Relaxed structures from a DFT study of a neutral Ga atom on Si's site in clean Si(001)-2×1

They can include metastable forms and reference structures, such as a clean host or a free molecule. Learned potentials proposed many of the starting structures, and made any amorphous part.

A slab (GaH32Si223, net moment 1 μB), relaxed in r2SCAN+rVV10 with the first 64 atoms held:
256
Lattice="15.3748 0 0 0 15.3748 0 0 0 32.5" pbc="T T F"
H 1.133 1.922 6
H 2.711 1.922 6
H 4.977 1.922 6
H 6.554 1.922 6
H 8.82 1.922 6
H 10.398 1.922 6
H 12.664 1.922 6
H 14.242 1.922 6
H 1.133 5.766 6
H 2.711 5.766 6
H 4.977 5.766 6
H 6.554 5.766 6
H 8.82 5.766 6
H 10.398 5.766 6
H 12.664 5.766 6
H 14.242 5.766 6
H 1.133 9.609 6
H 2.711 9.609 6
H 4.977 9.609 6
H 6.554 9.609 6
H 8.82 9.609 6
H 10.398 9.609 6
H 12.664 9.609 6
H 14.242 9.609 6
H 1.133 13.453 6
H 2.711 13.453 6
H 4.977 13.453 6
H 6.554 13.453 6
H 8.82 13.453 6
H 10.398 13.453 6
H 12.664 13.453 6
H 14.242 13.453 6
Si 0 1.922 6.968
Si 3.844 1.922 6.968
Si 7.687 1.922 6.968
Si 11.531 1.922 6.968
Si 0 5.766 6.968
Si 3.844 5.766 6.968
Si 7.687 5.766 6.968
Si 11.531 5.766 6.968
Si 0 9.609 6.968
Si 3.844 9.609 6.968
Si 7.687 9.609 6.968
Si 11.531 9.609 6.968
Si 0 13.453 6.968
Si 3.844 13.453 6.968
Si 7.687 13.453 6.968
Si 11.531 13.453 6.968
Si 0 0 8.327
Si 3.844 0 8.327
Si 7.687 0 8.327
Si 11.531 0 8.327
Si 0 3.844 8.327
Si 3.844 3.844 8.327
Si 7.687 3.844 8.327
Si 11.531 3.844 8.327
Si 0 7.687 8.327
Si 3.844 7.687 8.327
Si 7.687 7.687 8.327
Si 11.531 7.687 8.327
Si 0 11.531 8.327
Si 3.844 11.531 8.327
Si 7.687 11.531 8.327
Si 11.531 11.531 8.327
Si 1.922 -0.001 9.681
Si 5.766 0 9.688
Si 9.609 0 9.68
Si 13.452 0 9.688
Si 1.922 3.844 9.681
Si 5.766 3.844 9.688
Si 9.609 3.844 9.68
Si 13.453 3.844 9.688
Si 1.922 7.687 9.681
Si 5.766 7.687 9.688
Si 9.609 7.687 9.68
Si 13.453 7.687 9.688
Si 1.922 11.531 9.681
Si 5.766 11.531 9.688
Si 9.609 11.531 9.68
Si 13.453 11.531 9.688
Si 1.922 1.922 11.036
Si 5.767 1.923 11.049
Si 9.609 1.922 11.035
Si 13.452 1.923 11.049
Si 1.922 5.765 11.037
Si 5.766 5.766 11.05
Si 9.609 5.766 11.036
Si 13.452 5.766 11.05
Si 1.923 9.609 11.035
Si 5.767 9.609 11.049
Si 9.609 9.609 11.035
Si 13.452 9.609 11.049
Si 1.922 13.453 11.038
Si 5.767 13.453 11.049
Si 9.609 13.453 11.035
Si 13.451 13.453 11.049
Si 0.007 1.923 12.4
Si 3.837 1.923 12.4
Si 7.696 1.923 12.401
Si 11.522 1.923 12.401
Si 0.007 5.765 12.402
Si 3.837 5.766 12.402
Si 7.696 5.765 12.402
Si 11.522 5.766 12.402
Si 0.008 9.608 12.399
Si 3.837 9.608 12.4
Si 7.696 9.608 12.401
Si 11.522 9.608 12.401
Si 0.005 13.452 12.401
Si 3.839 13.454 12.403
Si 7.696 13.452 12.402
Si 11.521 13.453 12.402
Si 0.014 0.001 13.757
Si 3.84 0.003 13.761
Si 7.705 0.001 13.759
Si 11.52 0.001 13.76
Si 0.007 3.843 13.761
Si 3.83 3.844 13.76
Si 7.697 3.844 13.762
Si 11.512 3.844 13.761
Si 0.015 7.687 13.759
Si 3.838 7.688 13.762
Si 7.705 7.687 13.761
Si 11.52 7.687 13.762
Si 0.007 11.529 13.759
Si 3.831 11.529 13.76
Si 7.697 11.529 13.761
Si 11.512 11.53 13.76
Si 1.926 0.002 15.137
Si 5.776 0.005 15.096
Si 9.612 0.003 15.148
Si 13.455 0.001 15.091
Si 1.918 3.845 15.143
Si 5.762 3.845 15.096
Si 9.604 3.845 15.15
Si 13.445 3.843 15.093
Si 1.926 7.689 15.142
Si 5.773 7.687 15.096
Si 9.612 7.686 15.15
Si 13.457 7.686 15.093
Si 1.918 11.532 15.139
Si 5.764 11.528 15.096
Si 9.603 11.527 15.148
Si 13.444 11.524 15.091
Si 5.773 1.927 16.449
Si 13.446 1.921 16.443
Si 5.769 5.766 16.446
Si 13.45 5.764 16.441
Si 5.771 9.606 16.448
Si 13.443 9.604 16.445
Si 13.456 13.449 16.431
Si 5.769 13.454 16.438
Si 1.922 1.921 16.508
Si 9.607 1.924 16.522
Si 1.923 5.767 16.512
Si 9.607 5.765 16.523
Si 1.92 9.613 16.509
Si 9.606 9.606 16.523
Si 1.928 13.457 16.505
Si 9.608 13.452 16.513
Si 3.88 1.923 17.831
Si 11.564 1.922 17.846
Si 15.335 1.921 17.827
Si 3.881 5.771 17.836
Si 7.649 5.765 17.85
Si 11.57 5.763 17.841
Si 15.337 5.764 17.831
Si 3.879 9.617 17.83
Si 15.332 9.61 17.829
Si 11.574 13.446 17.824
Si 3.885 13.464 17.832
Si 7.649 13.455 17.837
Si 15.344 13.453 17.821
Si 7.654 1.935 17.856
Si 7.651 9.6 17.855
Si 11.561 9.594 17.851
Si 3.885 0.008 19.198
Si 7.607 0 19.198
Si 3.923 3.843 19.185
Si 11.605 3.849 19.207
Si 15.342 3.84 19.187
Si 7.658 3.857 19.229
Si 3.87 7.7 19.188
Si 7.605 7.677 19.222
Si 11.542 7.67 19.221
Si 15.285 7.688 19.185
Si 3.927 11.543 19.185
Si 7.653 11.532 19.199
Si 11.615 11.529 19.189
Si 15.349 11.536 19.181
Si 11.572 15.36 19.187
Si 15.302 15.371 19.18
Si 1.896 0.005 20.427
Si 1.95 3.843 20.425
Si 1.881 7.695 20.422
Si 1.956 11.536 20.425
Si 9.642 11.522 20.432
Si 9.589 15.347 20.423
Si 9.649 3.854 20.477
Si 9.566 7.619 20.492
Si 5.742 0.018 20.678
Si 13.488 3.84 20.662
Si 5.774 3.854 20.671
Si 5.716 7.689 20.671
Si 13.422 7.681 20.667
Si 13.494 11.539 20.65
Si 5.79 11.552 20.665
Si 13.436 15.366 20.651
Si 9.624 1.892 21.74
Si 1.884 5.771 21.746
Si 1.932 1.925 21.765
Si 1.923 9.615 21.759
Si 9.63 9.583 21.75
Si 9.615 13.434 21.782
Si 1.925 13.457 21.757
Si 9.596 5.732 21.911
Si 13.475 1.907 22.048
Si 13.478 9.62 22.044
Si 5.784 1.941 22.086
Si 5.681 5.772 22.062
Si 13.474 5.758 22.071
Si 5.741 9.628 22.055
Si 5.768 13.47 22.079
Si 13.465 13.453 22.061
Si 0.117 1.811 23.305
Si 7.847 1.865 23.288
Si 3.744 2.04 23.317
Si 11.447 1.987 23.275
Si 3.672 5.662 23.284
Si 0.108 5.873 23.309
Si 0.115 9.507 23.306
Si 3.724 9.728 23.317
Si 7.79 9.672 23.259
Si 11.456 9.726 23.27
Si 11.442 13.336 23.315
Si 3.73 13.359 23.308
Si 0.118 13.562 23.305
Si 7.791 13.64 23.341
Si 11.495 5.617 23.361
Ga 7.58 5.835 23.492
Si 2.847 0.014 24.045
Si 0.988 3.842 24.044
Si 2.83 7.697 24.041
Si 0.996 11.535 24.045
Si 8.73 11.65 24.032
Si 10.546 15.358 24.041
Si 8.689 3.88 24.12
Si 10.73 7.682 24.084
Si 8.463 7.792 24.464
Si 10.945 3.775 24.744
Si 0.627 0.001 24.767
Si 8.33 0.068 24.781
Si 3.204 3.857 24.764
Si 0.612 7.693 24.766
Si 3.215 11.545 24.77
Si 10.946 11.521 24.773

A slab (GaH32Si223, net moment 1 μB), relaxed in r2SCAN+rVV10 with the first 64 atoms held:
256
Lattice="15.3748 0 0 0 15.3748 0 0 0 32.5" pbc="T T F"
H 1.133 1.922 6
H 2.711 1.922 6
H 4.977 1.922 6
H 6.554 1.922 6
H 8.82 1.922 6
H 10.398 1.922 6
H 12.664 1.922 6
H 14.242 1.922 6
H 1.133 5.766 6
H 2.711 5.766 6
H 4.977 5.766 6
H 6.554 5.766 6
H 8.82 5.766 6
H 10.398 5.766 6
H 12.664 5.766 6
H 14.242 5.766 6
H 1.133 9.609 6
H 2.711 9.609 6
H 4.977 9.609 6
H 6.554 9.609 6
H 8.82 9.609 6
H 10.398 9.609 6
H 12.664 9.609 6
H 14.242 9.609 6
H 1.133 13.453 6
H 2.711 13.453 6
H 4.977 13.453 6
H 6.554 13.453 6
H 8.82 13.453 6
H 10.398 13.453 6
H 12.664 13.453 6
H 14.242 13.453 6
Si 0 1.922 6.968
Si 3.844 1.922 6.968
Si 7.687 1.922 6.968
Si 11.531 1.922 6.968
Si 0 5.766 6.968
Si 3.844 5.766 6.968
Si 7.687 5.766 6.968
Si 11.531 5.766 6.968
Si 0 9.609 6.968
Si 3.844 9.609 6.968
Si 7.687 9.609 6.968
Si 11.531 9.609 6.968
Si 0 13.453 6.968
Si 3.844 13.453 6.968
Si 7.687 13.453 6.968
Si 11.531 13.453 6.968
Si 0 0 8.327
Si 3.844 0 8.327
Si 7.687 0 8.327
Si 11.531 0 8.327
Si 0 3.844 8.327
Si 3.844 3.844 8.327
Si 7.687 3.844 8.327
Si 11.531 3.844 8.327
Si 0 7.687 8.327
Si 3.844 7.687 8.327
Si 7.687 7.687 8.327
Si 11.531 7.687 8.327
Si 0 11.531 8.327
Si 3.844 11.531 8.327
Si 7.687 11.531 8.327
Si 11.531 11.531 8.327
Si 1.922 0 9.682
Si 5.766 0 9.688
Si 9.61 0 9.681
Si 13.453 0.001 9.687
Si 1.922 3.844 9.681
Si 5.766 3.844 9.688
Si 9.609 3.844 9.681
Si 13.453 3.844 9.688
Si 1.922 7.687 9.681
Si 5.766 7.687 9.688
Si 9.61 7.687 9.68
Si 13.453 7.687 9.688
Si 1.922 11.531 9.681
Si 5.766 11.531 9.688
Si 9.609 11.531 9.681
Si 13.453 11.53 9.687
Si 1.922 1.922 11.037
Si 5.766 1.922 11.049
Si 9.609 1.922 11.036
Si 13.453 1.923 11.05
Si 1.922 5.766 11.037
Si 5.766 5.766 11.05
Si 9.609 5.766 11.036
Si 13.453 5.766 11.05
Si 1.922 9.609 11.037
Si 5.766 9.608 11.048
Si 9.609 9.609 11.035
Si 13.452 9.608 11.049
Si 1.922 13.452 11.038
Si 5.766 13.453 11.048
Si 9.609 13.453 11.036
Si 13.452 13.453 11.045
Si 0.008 1.922 12.402
Si 3.837 1.924 12.402
Si 7.695 1.923 12.401
Si 11.522 1.924 12.402
Si 0.007 5.766 12.402
Si 3.837 5.766 12.403
Si 7.696 5.766 12.402
Si 11.523 5.766 12.402
Si 0.007 9.608 12.401
Si 3.838 9.609 12.402
Si 7.695 9.607 12.401
Si 11.522 9.609 12.401
Si 0.004 13.453 12.399
Si 3.838 13.453 12.401
Si 7.695 13.453 12.401
Si 11.525 13.453 12.399
Si 0.006 -0.001 13.759
Si 3.829 0.001 13.759
Si 7.695 0 13.759
Si 11.515 0 13.758
Si 0.017 3.844 13.761
Si 3.838 3.845 13.763
Si 7.703 3.844 13.761
Si 11.521 3.845 13.763
Si 0.009 7.687 13.763
Si 3.83 7.688 13.762
Si 7.695 7.687 13.762
Si 11.513 7.688 13.761
Si 0.012 11.531 13.758
Si 3.839 11.531 13.76
Si 7.703 11.53 13.759
Si 11.523 11.531 13.759
Si 5.762 0.002 15.095
Si 9.605 0 15.142
Si 13.445 0.003 15.094
Si 1.928 3.845 15.145
Si 5.773 3.846 15.098
Si 9.612 3.846 15.148
Si 13.458 3.845 15.094
Si 1.919 7.686 15.146
Si 5.762 7.686 15.098
Si 9.604 7.687 15.147
Si 13.446 7.687 15.094
Si 1.925 11.531 15.135
Si 5.774 11.528 15.098
Si 9.614 11.533 15.141
Si 13.455 11.526 15.096
Si 1.916 15.372 15.139
Si 5.765 1.923 16.445
Si 13.451 1.925 16.446
Si 5.767 5.766 16.45
Si 13.454 5.767 16.444
Si 5.767 9.606 16.449
Si 5.767 13.454 16.442
Si 13.45 13.453 16.438
Si 1.92 1.918 16.506
Si 9.609 1.92 16.512
Si 1.93 5.765 16.518
Si 9.603 5.767 16.522
Si 1.922 9.615 16.506
Si 9.61 9.614 16.511
Si 13.452 9.604 16.451
Si 1.926 13.449 16.506
Si 9.604 13.453 16.512
Si 3.873 1.92 17.831
Si 7.655 1.926 17.838
Si 11.564 1.929 17.84
Si 15.339 1.924 17.835
Si 3.886 5.765 17.848
Si 11.567 5.766 17.837
Si 15.341 5.768 17.835
Si 3.873 9.609 17.833
Si 7.66 9.61 17.84
Si 11.562 9.606 17.843
Si 15.344 9.604 17.837
Si 3.883 13.447 17.835
Si 15.34 13.447 17.822
Si 7.649 13.456 17.844
Si 11.563 13.453 17.831
Si 7.648 5.77 17.853
Si 7.645 0.008 19.203
Si 11.609 0.002 19.19
Si 3.881 3.832 19.195
Si 7.591 3.839 19.204
Si 15.302 3.848 19.194
Si 11.556 3.851 19.206
Si 3.932 7.698 19.195
Si 7.644 7.697 19.212
Si 11.608 7.679 19.205
Si 15.365 7.684 19.202
Si 3.881 11.528 19.198
Si 7.597 11.532 19.201
Si 11.561 11.535 19.194
Si 15.301 11.531 19.186
Si 3.921 15.37 19.186
Si 15.35 15.366 19.177
Si 9.637 0.005 20.438
Si 1.897 3.85 20.44
Si 1.895 11.522 20.432
Si 9.575 11.537 20.432
Si 1.95 15.363 20.428
Si 9.566 3.868 20.45
Si 1.97 7.662 20.458
Si 9.636 7.682 20.456
Si 13.492 15.359 20.642
Si 5.728 3.842 20.667
Si 13.428 3.846 20.66
Si 5.787 7.71 20.666
Si 13.495 7.694 20.654
Si 5.733 11.533 20.687
Si 13.428 11.536 20.653
Si 5.781 15.363 20.673
Si 1.913 1.914 21.746
Si 9.622 1.944 21.772
Si 1.919 5.746 21.823
Si 9.608 5.761 21.838
Si 1.925 9.6 21.766
Si 9.614 9.617 21.768
Si 1.921 13.444 21.765
Si 9.607 13.459 21.772
Si 5.713 1.92 22.041
Si 13.486 1.901 22.031
Si 13.469 9.619 22.05
Ga 5.698 5.779 22.092
Si 13.484 5.776 22.055
Si 5.758 9.611 22.076
Si 5.752 13.454 22.078
Si 13.467 13.45 22.061
Si 11.477 1.782 23.277
Si 3.693 1.859 23.306
Si 7.749 1.937 23.274
Si 0.111 2.014 23.295
Si 0.092 5.639 23.335
Si 11.49 5.918 23.313
Si 3.722 9.515 23.329
Si 11.448 9.526 23.294
Si 0.111 9.71 23.296
Si 7.804 9.701 23.315
Si 0.113 13.332 23.315
Si 7.785 13.323 23.321
Si 3.724 13.579 23.325
Si 11.435 13.554 23.299
Si 7.735 5.761 23.358
Si 3.702 5.901 23.416
Si 2.835 11.548 24.047
Si 10.547 11.536 24.047
Si 8.704 15.328 24.045
Si 0.99 15.364 24.042
Si 10.791 3.843 24.062
Si 2.787 3.885 24.087
Si 0.951 7.681 24.073
Si 8.749 7.71 24.093
Si 8.511 3.838 24.415
Si 3.205 0.03 24.765
Si 0.557 3.81 24.792
Si 3.147 7.731 24.815
Si 10.982 7.727 24.773
Si 0.614 11.518 24.773
Si 8.326 11.515 24.773
Si 10.929 15.368 24.755

A slab (GaH32Si223, net moment 1 μB), relaxed in r2SCAN+rVV10 with the first 64 atoms held:
256
Lattice="15.3748 0 0 0 15.3748 0 0 0 32.5" pbc="T T F"
H 1.133 1.922 6
H 2.711 1.922 6
H 4.977 1.922 6
H 6.554 1.922 6
H 8.82 1.922 6
H 10.398 1.922 6
H 12.664 1.922 6
H 14.242 1.922 6
H 1.133 5.766 6
H 2.711 5.766 6
H 4.977 5.766 6
H 6.554 5.766 6
H 8.82 5.766 6
H 10.398 5.766 6
H 12.664 5.766 6
H 14.242 5.766 6
H 1.133 9.609 6
H 2.711 9.609 6
H 4.977 9.609 6
H 6.554 9.609 6
H 8.82 9.609 6
H 10.398 9.609 6
H 12.664 9.609 6
H 14.242 9.609 6
H 1.133 13.453 6
H 2.711 13.453 6
H 4.977 13.453 6
H 6.554 13.453 6
H 8.82 13.453 6
H 10.398 13.453 6
H 12.664 13.453 6
H 14.242 13.453 6
Si 0 1.922 6.968
Si 3.844 1.922 6.968
Si 7.687 1.922 6.968
Si 11.531 1.922 6.968
Si 0 5.766 6.968
Si 3.844 5.766 6.968
Si 7.687 5.766 6.968
Si 11.531 5.766 6.968
Si 0 9.609 6.968
Si 3.844 9.609 6.968
Si 7.687 9.609 6.968
Si 11.531 9.609 6.968
Si 0 13.453 6.968
Si 3.844 13.453 6.968
Si 7.687 13.453 6.968
Si 11.531 13.453 6.968
Si 0 0 8.327
Si 3.844 0 8.327
Si 7.687 0 8.327
Si 11.531 0 8.327
Si 0 3.844 8.327
Si 3.844 3.844 8.327
Si 7.687 3.844 8.327
Si 11.531 3.844 8.327
Si 0 7.687 8.327
Si 3.844 7.687 8.327
Si 7.687 7.687 8.327
Si 11.531 7.687 8.327
Si 0 11.531 8.327
Si 3.844 11.531 8.327
Si 7.687 11.531 8.327
Si 11.531 11.531 8.327
Si 1.921 0 9.681
Si 5.765 0.001 9.688
Si 9.609 0 9.682
Si 13.453 0.001 9.687
Si 1.922 3.844 9.681
Si 5.766 3.844 9.688
Si 9.609 3.844 9.681
Si 13.453 3.844 9.688
Si 1.922 7.687 9.68
Si 5.765 7.687 9.688
Si 9.609 7.687 9.681
Si 13.453 7.687 9.688
Si 1.922 11.531 9.68
Si 5.766 11.531 9.688
Si 9.609 11.531 9.681
Si 13.453 11.53 9.687
Si 1.922 1.922 11.036
Si 5.765 1.922 11.049
Si 9.609 1.922 11.037
Si 13.453 1.923 11.05
Si 1.922 5.766 11.036
Si 5.765 5.766 11.05
Si 9.609 5.766 11.037
Si 13.453 5.766 11.05
Si 1.922 9.609 11.035
Si 5.765 9.609 11.049
Si 9.609 9.609 11.037
Si 13.454 9.608 11.049
Si 1.922 13.453 11.036
Si 5.765 13.453 11.048
Si 9.609 13.452 11.038
Si 13.454 13.453 11.045
Si 0.009 1.923 12.402
Si 3.836 1.923 12.401
Si 7.694 1.923 12.402
Si 11.523 1.923 12.402
Si 0.008 5.765 12.402
Si 3.836 5.766 12.402
Si 7.694 5.765 12.402
Si 11.524 5.766 12.402
Si 0.009 9.608 12.401
Si 3.836 9.608 12.401
Si 7.694 9.608 12.401
Si 11.524 9.608 12.401
Si 0.006 13.452 12.399
Si 3.836 13.453 12.401
Si 7.693 13.452 12.402
Si 11.527 13.453 12.399
Si 0.016 -0.001 13.758
Si 3.836 0.001 13.759
Si 7.702 0 13.759
Si 11.526 -0.001 13.759
Si 0.01 3.845 13.763
Si 3.828 3.844 13.761
Si 7.694 3.844 13.763
Si 11.514 3.845 13.761
Si 0.018 7.687 13.761
Si 3.836 7.688 13.762
Si 7.702 7.687 13.762
Si 11.523 7.688 13.763
Si 0.008 11.531 13.759
Si 3.828 11.531 13.759
Si 7.692 11.53 13.76
Si 11.519 11.532 13.758
Si 1.926 0 15.141
Si 5.769 0.002 15.095
Si 13.461 0.003 15.094
Si 1.919 3.846 15.148
Si 5.758 3.846 15.098
Si 9.604 3.845 15.145
Si 13.448 3.845 15.095
Si 1.927 7.687 15.147
Si 5.769 7.686 15.098
Si 9.612 7.686 15.146
Si 13.46 7.687 15.094
Si 1.917 11.533 15.14
Si 5.757 11.528 15.098
Si 9.606 11.531 15.135
Si 13.451 11.526 15.096
Si 9.615 15.372 15.139
Si 5.766 1.923 16.445
Si 13.455 1.925 16.446
Si 5.765 5.766 16.45
Si 13.452 5.767 16.444
Si 5.764 9.606 16.449
Si 5.764 13.454 16.443
Si 13.456 13.453 16.438
Si 1.922 1.92 16.512
Si 9.611 1.918 16.507
Si 1.928 5.767 16.521
Si 9.602 5.766 16.518
Si 1.921 9.614 16.511
Si 9.609 9.615 16.506
Si 13.453 9.604 16.451
Si 9.605 13.449 16.506
Si 1.928 13.454 16.512
Si 3.876 1.926 17.838
Si 7.658 1.921 17.831
Si 11.567 1.924 17.835
Si 15.342 1.929 17.84
Si 7.646 5.766 17.848
Si 11.565 5.767 17.835
Si 15.339 5.766 17.837
Si 3.872 9.609 17.839
Si 7.658 9.61 17.833
Si 11.561 9.604 17.837
Si 15.344 9.606 17.843
Si 7.649 13.448 17.835
Si 11.566 13.447 17.822
Si 3.882 13.455 17.844
Si 15.343 13.454 17.831
Si 3.884 5.769 17.853
Si 3.886 0.008 19.203
Si 15.297 0.002 19.19
Si 3.941 3.838 19.203
Si 7.65 3.832 19.195
Si 11.604 3.848 19.194
Si 15.35 3.852 19.206
Si 3.886 7.696 19.211
Si 7.599 7.699 19.196
Si 11.54 7.684 19.202
Si 15.298 7.68 19.205
Si 3.934 11.531 19.2
Si 7.651 11.528 19.198
Si 11.605 11.531 19.186
Si 15.345 11.536 19.194
Si 7.611 15.371 19.187
Si 11.557 15.365 19.177
Si 1.894 0.004 20.438
Si 9.634 3.85 20.44
Si 1.957 11.537 20.432
Si 9.636 11.522 20.432
Si 9.582 15.363 20.428
Si 1.965 3.868 20.45
Si 1.895 7.682 20.456
Si 9.561 7.663 20.459
Si 13.415 15.359 20.642
Si 5.804 3.842 20.667
Si 13.478 3.847 20.661
Si 5.744 7.709 20.666
Si 13.411 7.694 20.654
Si 5.799 11.534 20.686
Si 13.478 11.537 20.653
Si 5.75 15.363 20.673
Si 9.618 1.914 21.746
Si 1.911 1.943 21.771
Si 9.612 5.746 21.822
Si 1.923 5.761 21.838
Si 1.918 9.616 21.769
Si 9.606 9.601 21.766
Si 9.61 13.444 21.765
Si 1.925 13.458 21.772
Si 5.818 1.92 22.041
Si 13.421 1.902 22.031
Ga 5.832 5.779 22.093
Si 13.422 5.777 22.055
Si 5.772 9.61 22.075
Si 13.437 9.62 22.05
Si 5.779 13.454 22.077
Si 13.439 13.451 22.062
Si 0.056 1.783 23.276
Si 3.782 1.939 23.274
Si 7.838 1.858 23.307
Si 11.421 2.016 23.296
Si 11.439 5.641 23.334
Si 0.041 5.919 23.314
Si 0.084 9.527 23.294
Si 7.808 9.514 23.328
Si 3.727 9.701 23.315
Si 11.42 9.712 23.296
Si 3.746 13.324 23.321
Si 11.418 13.333 23.315
Si 0.097 13.553 23.3
Si 7.807 13.578 23.324
Si 3.795 5.761 23.36
Si 7.828 5.898 23.415
Si 0.987 11.536 24.048
Si 8.694 11.547 24.048
Si 2.828 15.33 24.045
Si 10.542 15.366 24.043
Si 0.742 3.844 24.063
Si 8.744 3.883 24.087
Si 2.782 7.71 24.094
Si 10.58 7.683 24.072
Si 3.022 3.838 24.42
Si 8.327 0.029 24.765
Si 10.975 3.812 24.791
Si 0.55 7.728 24.773
Si 8.385 7.729 24.812
Si 3.207 11.516 24.773
Si 10.915 11.519 24.773
Si 0.603 15.369 24.754
